Relaxed point defects in Si30C28BN (P3)

Each is one defect in a periodic cell, named by the atoms that it adds and removes. Nearby atoms may have rearranged, and its site needn't be the most stable one. Unless it was free, the lattice is the bulk crystal's, which may come from another functional.

One interstitial Si atom (B3C84N3Si91, charge -1, atomic moments summing to 0.3 μB), loosely relaxed in r2SCAN:
181
Lattice="8.0059 4.6222 0 0 9.2444 0 0 0 25.2156" pbc="T T T"
Si 2.684 4.591 -0.002
Si 5.355 12.283 0.026
C 0.029 0.043 1.817
N 0.051 6.107 1.79
C 5.356 9.153 1.813
N 2.633 10.762 1.838
B 0.002 3.087 1.87
C 2.688 4.595 1.882
N 5.343 6.14 1.886
B 2.664 7.691 1.904
B 5.373 12.265 2.002
Si 4.35 10.58 2.409
Si 7.363 12.312 2.389
Si 1.799 3.087 2.539
Si 7.127 6.153 2.528
Si 7.091 9.272 2.517
Si 4.428 4.658 2.568
Si 1.799 6.12 2.561
Si 4.468 7.684 2.556
Si 1.741 9.242 2.576
Si 5.7 11.688 3.929
C 7.528 12.236 4.168
C 4.321 10.512 4.26
C 1.832 3.083 4.434
C 4.338 4.847 4.424
C 7.107 6.196 4.408
C 4.481 7.688 4.447
C 7.117 9.273 4.427
C 1.801 6.117 4.463
C 1.72 9.295 4.47
Si 0.02 3.078 5.024
Si 2.658 7.717 5.028
Si 5.329 9.19 5.048
Si 2.666 4.634 5.09
Si 7.88 4.612 5.099
Si 0.076 6.128 5.062
Si 5.361 6.211 5.106
Si 2.665 10.776 5.068
Si 5.481 3.806 5.487
C 0.001 3.102 6.941
C 2.664 7.722 6.94
C 5.332 9.284 6.942
C 0.029 0.025 7.004
C 2.679 1.569 6.966
C 2.657 4.643 6.985
C 5.327 6.228 7.007
C 7.984 10.823 6.951
C 5.267 3.136 7.17
Si 0.9 1.558 7.584
Si 3.51 3.101 7.65
Si 0.871 4.644 7.582
Si 6.249 4.682 7.616
Si 3.551 6.194 7.587
Si 0.893 7.731 7.58
Si 6.225 7.745 7.588
Si 3.552 9.263 7.569
Si 6.199 10.824 7.582
C 0.882 1.566 9.487
C 3.522 3.102 9.528
C 0.873 4.641 9.481
C 6.229 4.66 9.512
C 3.548 6.18 9.483
C 0.884 7.715 9.478
C 6.228 7.731 9.485
C 3.552 9.259 9.47
C 6.218 10.802 9.483
Si 1.757 3.099 10.127
Si 4.44 4.636 10.111
Si 1.768 6.174 10.105
Si 7.114 6.186 10.119
Si 4.442 7.716 10.098
Si 1.769 9.257 10.097
Si 7.106 9.266 10.112
Si 4.435 10.801 10.105
Si 7.106 12.344 10.103
C 1.761 3.085 12.02
C 4.438 4.625 12.009
C 1.77 6.162 12.005
C 7.111 6.172 12.014
C 4.441 7.705 12.001
C 1.77 9.247 12.001
C 7.108 9.249 12.01
C 4.438 10.785 12.005
C 7.109 12.326 12.003
Si 0.881 1.546 12.627
Si 3.549 3.087 12.62
Si 0.88 4.628 12.629
Si 6.221 4.628 12.617
Si 3.551 6.167 12.619
Si 0.882 7.708 12.618
Si 6.221 7.711 12.623
Si 3.551 9.248 12.618
Si 6.219 10.791 12.622
C 0.887 1.537 14.516
C 3.554 3.079 14.511
C 0.885 4.622 14.517
C 6.225 4.621 14.509
C 3.555 6.163 14.51
C 0.887 7.702 14.51
C 6.223 7.704 14.513
C 3.555 9.242 14.51
C 6.223 10.784 14.512
Si 2.668 1.54 15.139
Si 5.335 3.083 15.136
Si 2.668 4.623 15.137
Si 8.004 4.622 15.138
Si 5.336 6.163 15.136
Si 2.667 7.704 15.137
Si 8.004 7.704 15.139
Si 5.335 9.245 15.139
Si 8.004 10.787 15.139
C 0.003 3.076 17.033
C 2.672 4.617 17.031
C 0.003 6.158 17.032
C 5.341 6.157 17.029
C 2.671 7.698 17.032
C 0.002 9.239 17.031
C 5.34 9.24 17.032
C 2.672 10.78 17.032
C 5.341 12.32 17.029
Si 0.892 1.53 17.651
Si 3.562 3.071 17.65
Si 0.892 4.612 17.653
Si 6.228 4.611 17.651
Si 3.562 6.152 17.651
Si 0.891 7.694 17.652
Si 6.228 7.693 17.652
Si 3.561 9.234 17.653
Si 6.229 10.775 17.653
C 0.895 1.519 19.535
C 3.565 3.06 19.534
C 0.895 4.603 19.538
C 6.23 4.601 19.535
C 3.565 6.14 19.534
C 0.892 7.681 19.535
C 6.23 7.681 19.537
C 3.564 9.225 19.536
C 6.233 10.763 19.537
Si 1.787 3.056 20.165
Si 4.452 4.594 20.17
Si 1.788 6.14 20.167
Si 7.121 6.134 20.166
Si 4.449 7.677 20.167
Si 1.783 9.215 20.164
Si 7.121 9.216 20.169
Si 4.454 10.761 20.17
Si 7.118 12.301 20.169
C 1.791 3.046 22.049
C 1.785 9.203 22.049
C 4.455 4.581 22.063
C 1.792 6.131 22.053
C 7.125 6.121 22.053
C 4.449 7.667 22.054
C 7.124 9.202 22.059
C 4.459 10.751 22.059
C 7.117 12.289 22.059
Si 0.905 1.506 22.667
Si 3.566 3.044 22.696
Si 0.907 4.592 22.67
Si 6.232 4.589 22.694
Si 3.572 6.126 22.69
Si 0.892 7.668 22.679
Si 6.229 7.659 22.674
Si 3.564 9.217 22.68
Si 6.239 10.748 22.688
C 0.914 1.508 24.532
C 0.919 4.595 24.536
C 6.226 7.648 24.545
C 3.565 3.037 24.593
C 6.237 4.59 24.591
C 3.582 6.12 24.576
C 0.881 7.668 24.558
C 3.566 9.225 24.557
C 6.249 10.737 24.577
Si 0.03 6.109 25.149
Si 0.015 3.057 25.174
Si 5.347 6.129 25.2
Si 2.675 7.678 25.198
Si 0.023 9.24 25.176
Si 5.352 9.185 25.174
Si 2.663 10.751 25.172

One interstitial B atom (B4C84N3Si90, charge +1), loosely relaxed in r2SCAN:
181
Lattice="8.0059 4.6222 0 0 9.2444 0 0 0 25.2156" pbc="T T T"
B 3.914 8.603 0.983
N 2.63 1.594 1.918
B 5.336 3.087 1.88
C 2.674 4.641 1.88
C 8.003 4.641 1.885
N 5.342 6.145 1.911
N 0.003 6.193 1.877
B 7.973 7.727 1.873
B 2.69 7.792 1.869
C 5.222 9.28 1.872
Si 4.433 4.624 2.549
Si 1.804 6.172 2.514
Si 7.117 6.152 2.546
Si 7.072 9.278 2.515
Si 7.128 12.361 2.545
Si 1.768 3.143 2.555
Si 4.512 7.609 2.602
Si 1.725 9.315 2.579
Si 4.401 10.84 2.581
C 1.786 3.123 4.441
C 4.433 4.681 4.436
C 1.759 6.201 4.403
C 7.087 6.179 4.436
C 7.078 9.315 4.406
C 7.134 12.356 4.434
C 4.468 7.721 4.452
C 1.762 9.322 4.453
C 4.402 10.811 4.457
Si 5.328 3.115 5.045
Si 2.653 7.745 5.042
Si 7.987 7.74 5.031
Si 2.647 1.59 5.106
Si 2.659 4.663 5.067
Si 7.992 4.655 5.081
Si 5.334 6.178 5.103
Si 5.319 9.285 5.075
Si 7.994 10.823 5.066
C 5.328 3.108 6.936
C 2.657 4.654 6.947
C 2.658 7.731 6.93
C 7.99 7.734 6.927
C 5.326 9.271 6.95
C 7.998 10.809 6.944
C 2.654 1.573 6.971
C 7.995 4.648 6.957
C 5.328 6.186 6.968
Si 0.872 1.568 7.581
Si 3.549 3.109 7.581
Si 0.877 4.643 7.574
Si 6.216 4.639 7.586
Si 3.544 6.188 7.58
Si 0.88 7.725 7.576
Si 6.217 7.728 7.579
Si 3.545 9.267 7.579
Si 6.216 10.809 7.575
C 0.876 1.558 9.463
C 3.55 3.099 9.462
C 0.879 4.635 9.459
C 6.217 4.635 9.466
C 3.547 6.179 9.462
C 0.881 7.717 9.459
C 6.218 7.718 9.461
C 3.548 9.258 9.46
C 6.217 10.8 9.459
Si 1.769 3.092 10.095
Si 4.438 4.634 10.097
Si 1.769 6.172 10.093
Si 7.105 6.174 10.097
Si 4.438 7.715 10.095
Si 1.768 9.255 10.093
Si 7.106 9.255 10.094
Si 4.438 10.796 10.094
Si 7.107 12.335 10.095
C 1.772 3.082 11.987
C 4.44 4.623 11.988
C 1.771 6.162 11.985
C 7.108 6.162 11.988
C 4.441 7.703 11.986
C 1.771 9.244 11.985
C 7.11 9.245 11.985
C 4.441 10.785 11.986
C 7.11 12.325 11.986
Si 0.884 1.543 12.609
Si 3.553 3.084 12.609
Si 0.884 4.625 12.611
Si 6.222 4.624 12.61
Si 3.552 6.166 12.61
Si 0.884 7.705 12.609
Si 6.222 7.707 12.609
Si 3.553 9.247 12.608
Si 6.222 10.788 12.609
C 0.89 1.539 14.497
C 3.558 3.079 14.497
C 0.889 4.62 14.5
C 6.227 4.621 14.498
C 3.558 6.162 14.498
C 0.89 7.702 14.498
C 6.227 7.703 14.497
C 3.558 9.243 14.497
C 6.226 10.783 14.498
Si 0.002 0.001 15.125
Si 0.001 3.081 15.126
Si 5.338 3.081 15.125
Si 2.671 4.622 15.126
Si 0.001 6.164 15.126
Si 5.339 6.164 15.125
Si 2.67 7.704 15.126
Si 5.339 9.245 15.126
Si 2.671 10.785 15.125
C 0.008 3.077 17.024
C 2.676 4.618 17.023
C 0.007 6.161 17.025
C 5.344 6.16 17.021
C 2.675 7.701 17.024
C 0.007 9.242 17.021
C 5.344 9.242 17.024
C 2.677 10.781 17.022
C 5.343 12.323 17.022
Si 0.898 1.531 17.64
Si 3.564 3.071 17.641
Si 0.896 4.614 17.639
Si 6.233 4.615 17.636
Si 3.565 6.154 17.638
Si 0.895 7.698 17.64
Si 6.233 7.695 17.638
Si 3.565 9.236 17.64
Si 6.232 10.778 17.64
C 0.904 1.521 19.536
C 3.566 3.061 19.538
C 0.899 4.608 19.532
C 6.235 4.608 19.528
C 3.568 6.144 19.532
C 0.897 7.691 19.536
C 6.236 7.685 19.533
C 3.569 9.228 19.538
C 6.234 10.771 19.537
Si 7.126 9.224 20.15
Si 1.784 3.062 20.158
Si 4.457 4.596 20.153
Si 1.787 6.145 20.152
Si 7.13 6.139 20.151
Si 4.455 7.681 20.154
Si 1.794 9.221 20.163
Si 4.456 10.762 20.164
Si 7.12 12.311 20.155
C 7.139 6.128 22.046
C 7.127 9.217 22.049
C 1.782 3.056 22.061
C 4.459 4.58 22.051
C 1.788 6.142 22.052
C 4.459 7.665 22.062
C 1.803 9.209 22.082
C 4.458 10.75 22.083
C 7.117 12.309 22.058
Si 3.573 6.115 22.649
Si 6.251 7.668 22.641
Si 0.91 1.513 22.678
Si 3.556 3.053 22.681
Si 0.9 4.61 22.67
Si 6.232 4.614 22.684
Si 0.884 7.677 22.662
Si 3.587 9.209 22.692
Si 6.25 10.762 22.662
C 3.569 6.098 24.539
C 6.265 7.67 24.52
C 0.904 1.513 24.577
C 3.547 3.067 24.574
C 0.9 4.629 24.566
C 6.217 4.649 24.581
C 0.862 7.69 24.568
C 6.256 10.775 24.565
C 3.566 9.271 24.664
Si 2.635 7.58 25.106
Si 5.456 9.202 25.106
Si 2.649 1.576 25.202
Si 0.022 3.071 25.173
Si 5.337 3.089 25.184
Si 2.67 4.599 25.201
Si 7.993 4.633 25.212
Si 0.006 6.155 25.181
Si 5.315 6.21 25.201

One interstitial B atom (B4C84N3Si90, charge +3), relaxed in r2SCAN:
181
Lattice="8.0059 4.6222 0 0 9.2444 0 0 0 25.2156" pbc="T T T"
B 3.776 8.815 1.124
B 2.734 7.76 1.846
C 5.199 9.218 1.828
N 2.621 1.622 1.913
C 2.676 4.662 1.88
N 5.342 6.149 1.898
N 0.001 6.19 1.882
B 7.964 7.722 1.867
C 0.017 9.247 1.88
B 5.342 12.322 1.87
Si 1.779 6.155 2.547
Si 7.107 9.278 2.55
Si 1.753 3.169 2.572
Si 4.434 4.62 2.563
Si 7.126 6.143 2.562
Si 1.73 9.353 2.581
Si 4.402 10.851 2.593
Si 7.128 12.357 2.562
Si 4.535 7.589 2.661
C 1.793 3.109 4.44
C 4.439 4.667 4.437
C 1.759 6.189 4.412
C 7.096 6.165 4.436
C 1.778 9.292 4.432
C 7.084 9.305 4.414
C 4.416 10.788 4.443
C 7.139 12.343 4.435
C 4.477 7.703 4.475
Si 2.657 1.573 5.109
Si 5.338 3.103 5.063
Si 2.667 4.648 5.087
Si 7.998 4.638 5.093
Si 5.347 6.155 5.126
Si 2.658 7.724 5.071
Si 7.994 7.724 5.055
Si 5.331 9.271 5.101
Si 7.996 10.815 5.093
C 5.333 3.095 6.936
C 2.661 4.643 6.949
C 2.664 7.72 6.936
C 7.996 7.724 6.93
C 2.66 1.559 6.961
C 8.004 4.636 6.953
C 5.335 6.173 6.972
C 5.332 9.259 6.954
C 8.002 10.798 6.951
Si 0.878 1.556 7.591
Si 3.554 3.097 7.591
Si 0.882 4.633 7.591
Si 6.223 4.627 7.597
Si 3.551 6.174 7.595
Si 0.885 7.714 7.592
Si 6.223 7.715 7.595
Si 3.55 9.256 7.593
Si 6.221 10.798 7.592
C 0.881 1.549 9.461
C 3.554 3.089 9.461
C 0.883 4.626 9.462
C 6.222 4.624 9.465
C 3.552 6.17 9.463
C 0.885 7.709 9.461
C 6.223 7.709 9.463
C 3.552 9.249 9.461
C 6.221 10.792 9.461
Si 1.773 3.083 10.101
Si 4.442 4.625 10.103
Si 1.773 6.165 10.101
Si 7.11 6.165 10.104
Si 4.442 7.706 10.102
Si 1.772 9.247 10.101
Si 7.109 9.246 10.103
Si 4.442 10.788 10.101
Si 7.111 12.327 10.104
C 1.774 3.078 11.986
C 4.442 4.619 11.987
C 1.773 6.157 11.986
C 7.111 6.158 11.988
C 4.443 7.699 11.987
C 1.772 9.241 11.986
C 7.112 9.241 11.987
C 4.443 10.781 11.986
C 7.112 12.321 11.988
Si 0.886 1.541 12.61
Si 3.554 3.081 12.61
Si 0.886 4.621 12.613
Si 6.223 4.621 12.61
Si 3.553 6.162 12.609
Si 0.886 7.702 12.61
Si 6.224 7.703 12.61
Si 3.554 9.243 12.608
Si 6.224 10.784 12.61
C 0.889 1.54 14.498
C 3.557 3.08 14.498
C 0.889 4.621 14.502
C 6.226 4.621 14.499
C 3.558 6.162 14.498
C 0.889 7.703 14.498
C 6.226 7.703 14.499
C 3.557 9.243 14.497
C 6.226 10.784 14.499
Si 0.001 0.002 15.119
Si 2.67 1.542 15.119
Si 0.001 3.082 15.121
Si 5.338 3.083 15.119
Si 2.671 4.624 15.12
Si 0 6.166 15.12
Si 5.338 6.165 15.119
Si 2.67 7.706 15.118
Si 5.337 9.246 15.119
C 0.004 0.003 17.022
C 2.673 1.543 17.022
C 0.005 3.083 17.025
C 5.341 3.083 17.023
C 2.673 4.623 17.024
C 0.004 6.165 17.025
C 5.342 6.165 17.022
C 2.673 7.705 17.023
C 5.342 9.247 17.024
Si 0.894 1.537 17.626
Si 3.562 3.078 17.626
Si 0.893 4.62 17.627
Si 6.23 4.62 17.625
Si 3.563 6.16 17.624
Si 0.893 7.703 17.625
Si 6.23 7.701 17.625
Si 3.561 9.242 17.622
Si 6.229 10.783 17.626
C 0.897 1.531 19.536
C 3.561 3.071 19.537
C 0.894 4.617 19.532
C 6.231 4.617 19.531
C 3.564 6.153 19.534
C 0.893 7.697 19.535
C 6.23 7.694 19.535
C 3.563 9.238 19.536
C 6.231 10.777 19.538
Si 1.779 3.072 20.14
Si 4.453 4.606 20.137
Si 1.784 6.153 20.135
Si 7.123 6.151 20.136
Si 4.449 7.691 20.128
Si 1.783 9.231 20.133
Si 7.122 9.23 20.135
Si 4.451 10.774 20.135
Si 7.116 12.319 20.133
C 7.113 12.317 22.05
C 1.777 3.068 22.056
C 4.454 4.593 22.054
C 7.129 6.144 22.051
C 1.786 6.151 22.053
C 4.45 7.681 22.068
C 1.787 9.222 22.077
C 7.121 9.223 22.052
C 4.453 10.765 22.081
Si 3.568 6.127 22.636
Si 0.877 7.682 22.637
Si 6.239 7.68 22.632
Si 3.568 9.225 22.587
Si 6.251 10.772 22.634
Si 0.901 1.531 22.655
Si 3.546 3.069 22.656
Si 0.896 4.619 22.651
Si 6.232 4.62 22.654
C 6.23 7.678 24.545
C 6.264 10.792 24.549
C 0.906 1.52 24.566
C 3.546 3.072 24.566
C 0.897 4.633 24.562
C 6.235 4.632 24.567
C 3.579 6.122 24.554
C 0.853 7.695 24.559
C 3.583 9.235 24.767
Si 2.602 7.588 25.083
Si 5.477 9.252 25.091
Si 2.629 1.617 25.21
Si 0.016 3.081 25.166
Si 5.338 3.088 25.171
Si 2.666 4.611 25.197
Si 8.002 4.631 25.201
Si 0.01 6.155 25.175
Si 5.349 6.151 25.17

One interstitial B atom (B4C84N3Si90, charge -1), loosely relaxed in r2SCAN:
181
Lattice="8.0059 4.6222 0 0 9.2444 0 0 0 25.2156" pbc="T T T"
Si 2.66 4.625 0.007
Si 0.083 9.273 0.013
Si 5.269 9.318 0.018
Si 2.692 10.736 0.019
Si 6.176 12.434 0.134
B 4.461 11.679 0.439
C 0.003 0.024 1.913
B 5.248 3.088 1.85
C 2.655 4.625 1.899
N 0.001 6.132 1.922
N 5.324 6.179 1.893
B 2.645 7.702 1.892
B 7.983 7.709 1.889
C 5.335 9.222 1.906
N 2.559 1.517 1.965
Si 4.374 10.738 2.427
Si 7.115 12.328 2.423
Si 1.765 3.087 2.55
Si 4.413 4.674 2.523
Si 1.762 6.139 2.549
Si 7.107 6.15 2.541
Si 4.449 7.72 2.54
Si 7.086 9.249 2.543
Si 1.732 9.25 2.576
C 1.787 3.076 4.448
C 4.432 4.647 4.419
C 1.749 6.145 4.445
C 7.082 6.148 4.44
C 4.459 7.691 4.441
C 7.092 9.274 4.441
C 4.398 10.769 4.393
C 7.122 12.312 4.381
C 1.755 9.259 4.465
Si 7.98 4.607 5.045
Si 2.655 7.697 5.033
Si 7.987 7.705 5.023
Si 5.313 9.253 5.04
Si 5.323 12.309 4.986
Si 2.656 1.535 5.067
Si 2.655 4.618 5.057
Si 5.324 6.159 5.072
Si 7.984 10.789 5.058
C 5.321 3.074 6.912
C 7.986 4.613 6.945
C 2.655 7.697 6.94
C 7.989 7.7 6.932
C 5.319 9.243 6.943
C 2.652 1.536 6.958
C 2.657 4.617 6.951
C 5.321 6.156 6.959
C 7.989 10.783 6.952
Si 0.87 1.533 7.56
Si 3.547 3.072 7.56
Si 0.872 4.613 7.561
Si 6.208 4.606 7.558
Si 3.541 6.156 7.567
Si 0.874 7.696 7.564
Si 6.211 7.7 7.561
Si 3.542 9.235 7.565
Si 6.207 10.78 7.557
C 0.872 1.532 9.458
C 3.547 3.073 9.458
C 0.876 4.613 9.458
C 6.211 4.61 9.457
C 3.543 6.154 9.462
C 0.877 7.695 9.46
C 6.213 7.696 9.458
C 3.544 9.234 9.461
C 6.211 10.778 9.456
Si 1.765 3.069 10.083
Si 4.433 4.61 10.086
Si 1.764 6.152 10.086
Si 7.1 6.151 10.084
Si 4.433 7.692 10.087
Si 1.764 9.234 10.086
Si 7.102 9.233 10.083
Si 4.433 10.773 10.085
Si 7.102 12.314 10.084
C 1.768 3.069 11.982
C 4.436 4.61 11.984
C 7.103 6.15 11.983
C 1.766 6.151 11.984
C 4.436 7.691 11.985
C 1.766 9.232 11.984
C 7.104 9.233 11.983
C 4.435 10.773 11.983
C 7.105 12.313 11.983
Si 0.879 1.532 12.606
Si 3.548 3.074 12.606
Si 0.88 4.614 12.606
Si 6.216 4.613 12.607
Si 3.547 6.154 12.607
Si 0.879 7.696 12.608
Si 6.216 7.696 12.605
Si 3.548 9.236 12.606
Si 6.216 10.778 12.606
C 0.884 1.538 14.495
C 3.553 3.078 14.495
C 0.883 4.619 14.495
C 6.221 4.619 14.496
C 3.552 6.16 14.496
C 0.883 7.7 14.498
C 6.221 7.701 14.495
C 3.552 9.241 14.495
C 6.221 10.782 14.495
Si 2.665 1.541 15.13
Si 5.333 3.082 15.13
Si 2.664 4.622 15.129
Si 8.002 4.623 15.131
Si 5.333 6.163 15.129
Si 2.665 7.704 15.13
Si 8.002 7.704 15.13
Si 5.333 9.246 15.129
Si 8.001 10.785 15.131
C 0.002 0.008 17.024
C 2.671 1.548 17.021
C 0 3.089 17.021
C 5.339 3.09 17.024
C 2.669 4.629 17.021
C 0.001 6.169 17.024
C 5.339 6.17 17.02
C 2.67 7.71 17.023
C 5.338 9.252 17.02
Si 6.226 7.709 17.649
Si 0.892 1.547 17.651
Si 3.558 3.085 17.653
Si 0.89 4.624 17.653
Si 6.227 4.628 17.653
Si 3.559 6.164 17.652
Si 0.89 7.707 17.652
Si 3.559 9.248 17.653
Si 6.226 10.788 17.653
C 0.896 1.549 19.531
C 3.56 3.085 19.536
C 0.893 4.624 19.537
C 6.232 4.632 19.537
C 3.563 6.161 19.534
C 0.892 7.705 19.533
C 6.229 7.709 19.529
C 3.561 9.248 19.535
C 6.23 10.79 19.537
Si 1.785 3.084 20.187
Si 4.452 4.617 20.181
Si 1.785 6.161 20.174
Si 7.126 6.174 20.174
Si 4.45 7.701 20.171
Si 1.779 9.247 20.169
Si 7.119 9.243 20.174
Si 4.449 10.789 20.179
Si 7.118 12.331 20.173
C 1.779 9.245 22.048
C 1.79 3.086 22.08
C 4.462 4.606 22.073
C 1.791 6.157 22.059
C 7.135 6.182 22.055
C 4.448 7.694 22.053
C 7.122 9.239 22.062
C 4.451 10.782 22.071
C 7.12 12.332 22.063
Si 0.91 1.541 22.714
Si 3.565 3.071 22.743
Si 0.896 4.634 22.71
Si 6.248 4.654 22.677
Si 3.574 6.149 22.698
Si 0.903 7.703 22.681
Si 6.219 7.711 22.705
Si 3.554 9.237 22.685
Si 6.238 10.782 22.679
C 6.322 4.773 24.533
C 0.919 7.706 24.544
C 3.532 9.209 24.541
C 6.294 10.729 24.54
C 0.927 1.538 24.593
C 3.452 3.061 24.615
C 0.893 4.654 24.592
C 3.584 6.129 24.584
C 6.193 7.745 24.583
Si 0.018 6.199 25.212
Si 5.349 6.205 25.185
Si 2.682 7.685 25.18
Si 8.005 7.716 25.19

One interstitial B atom (B4C84N3Si90, charge +2, atomic moments summing to 0.5 μB), loosely relaxed in r2SCAN:
181
Lattice="8.0059 4.6222 0 0 9.2444 0 0 0 25.2156" pbc="T T T"
B 3.841 8.714 1.042
C 5.214 9.248 1.847
C 0.005 0.012 1.884
N 2.626 1.604 1.916
B 5.338 3.083 1.876
C 2.675 4.647 1.881
N 0.002 6.192 1.878
N 5.338 6.155 1.898
B 7.971 7.723 1.871
B 2.708 7.774 1.857
Si 1.793 6.161 2.527
Si 7.089 9.273 2.53
Si 1.762 3.152 2.564
Si 4.433 4.624 2.555
Si 7.12 6.148 2.554
Si 4.518 7.603 2.634
Si 1.731 9.325 2.58
Si 4.402 10.839 2.584
Si 7.127 12.359 2.554
C 1.789 3.116 4.441
C 4.435 4.673 4.436
C 1.758 6.194 4.405
C 7.09 6.171 4.436
C 1.768 9.309 4.444
C 7.08 9.309 4.408
C 4.408 10.8 4.448
C 7.136 12.349 4.435
C 4.47 7.712 4.464
Si 7.989 7.731 5.042
Si 2.651 1.581 5.107
Si 5.332 3.108 5.053
Si 7.994 4.646 5.087
Si 2.661 4.655 5.077
Si 5.339 6.166 5.114
Si 2.652 7.735 5.056
Si 5.324 9.279 5.087
Si 7.995 10.818 5.077
C 5.33 3.101 6.936
C 2.659 4.648 6.948
C 2.66 7.724 6.933
C 7.992 7.727 6.928
C 8 10.802 6.946
C 2.656 1.565 6.966
C 7.998 4.641 6.955
C 5.331 6.178 6.969
C 5.328 9.264 6.952
Si 0.875 1.561 7.586
Si 3.551 3.102 7.585
Si 0.879 4.636 7.58
Si 6.219 4.632 7.593
Si 3.547 6.181 7.587
Si 0.882 7.719 7.584
Si 6.219 7.72 7.587
Si 3.546 9.261 7.585
Si 6.218 10.803 7.583
C 0.878 1.553 9.462
C 3.551 3.093 9.462
C 0.881 4.63 9.459
C 6.219 4.628 9.467
C 3.549 6.173 9.463
C 0.882 7.711 9.46
C 6.22 7.713 9.462
C 3.549 9.253 9.461
C 6.22 10.795 9.46
Si 1.77 3.088 10.098
Si 4.439 4.628 10.1
Si 1.77 6.167 10.099
Si 7.107 6.169 10.1
Si 4.439 7.709 10.097
Si 1.769 9.25 10.096
Si 7.108 9.25 10.098
Si 4.44 10.791 10.096
Si 7.108 12.33 10.101
C 1.772 3.079 11.987
C 4.441 4.62 11.988
C 1.772 6.16 11.987
C 7.11 6.161 11.988
C 4.441 7.702 11.985
C 1.772 9.243 11.985
C 7.11 9.242 11.987
C 4.441 10.783 11.985
C 7.11 12.323 11.988
Si 0.885 1.541 12.61
Si 3.553 3.082 12.61
Si 0.884 4.623 12.61
Si 6.222 4.623 12.611
Si 3.554 6.164 12.609
Si 0.885 7.705 12.609
Si 6.221 7.705 12.609
Si 3.553 9.245 12.608
Si 6.222 10.785 12.61
C 0.889 1.54 14.498
C 3.557 3.081 14.498
C 0.889 4.621 14.5
C 6.226 4.621 14.499
C 3.557 6.162 14.498
C 0.889 7.703 14.498
C 6.227 7.703 14.498
C 3.557 9.243 14.497
C 6.226 10.784 14.498
Si 0.002 0.002 15.122
Si 2.67 1.542 15.122
Si 0.001 3.083 15.124
Si 5.338 3.083 15.122
Si 2.67 4.624 15.123
Si 0.001 6.165 15.124
Si 5.338 6.165 15.121
Si 2.67 7.705 15.122
Si 5.338 9.246 15.122
C 0.006 3.081 17.025
C 2.675 4.622 17.024
C 0.005 6.164 17.025
C 5.343 6.164 17.02
C 2.674 7.704 17.024
C 0.005 9.246 17.022
C 5.343 9.245 17.023
C 2.675 10.785 17.022
C 5.342 12.327 17.023
Si 0.897 1.535 17.634
Si 3.563 3.075 17.634
Si 0.895 4.618 17.633
Si 6.231 4.619 17.631
Si 3.564 6.158 17.631
Si 0.894 7.702 17.633
Si 6.231 7.699 17.632
Si 3.563 9.241 17.632
Si 6.23 10.782 17.634
C 0.9 1.528 19.536
C 3.564 3.067 19.538
C 0.897 4.613 19.532
C 6.233 4.613 19.529
C 3.566 6.15 19.533
C 0.896 7.696 19.536
C 6.234 7.692 19.534
C 3.567 9.233 19.537
C 6.232 10.775 19.538
Si 1.783 3.068 20.15
Si 4.455 4.603 20.145
Si 7.127 6.146 20.143
Si 1.786 6.15 20.144
Si 4.453 7.687 20.143
Si 7.124 9.229 20.143
Si 7.119 12.316 20.143
Si 1.791 9.228 20.151
Si 4.453 10.768 20.152
C 7.135 6.137 22.05
C 1.781 3.063 22.058
C 4.457 4.587 22.053
C 1.788 6.147 22.054
C 4.456 7.674 22.065
C 1.798 9.217 22.082
C 7.125 9.221 22.052
C 4.455 10.757 22.084
C 7.117 12.313 22.053
Si 3.572 6.123 22.643
Si 0.883 7.682 22.649
Si 6.245 7.674 22.638
Si 6.25 10.769 22.647
Si 0.906 1.523 22.667
Si 3.552 3.062 22.669
Si 0.899 4.614 22.661
Si 6.234 4.616 22.666
Si 3.58 9.215 22.657
C 6.241 7.673 24.539
C 0.906 1.518 24.572
C 3.547 3.071 24.57
C 0.9 4.631 24.565
C 6.232 4.635 24.571
C 3.579 6.113 24.55
C 0.858 7.693 24.563
C 6.262 10.787 24.555
C 3.578 9.254 24.697
Si 2.615 7.582 25.095
Si 5.471 9.236 25.099
Si 2.642 1.595 25.209
Si 0.019 3.076 25.172
Si 5.337 3.088 25.18
Si 2.67 4.605 25.202
Si 8.002 4.632 25.209
Si 0.01 6.155 25.181
Si 5.341 6.165 25.181
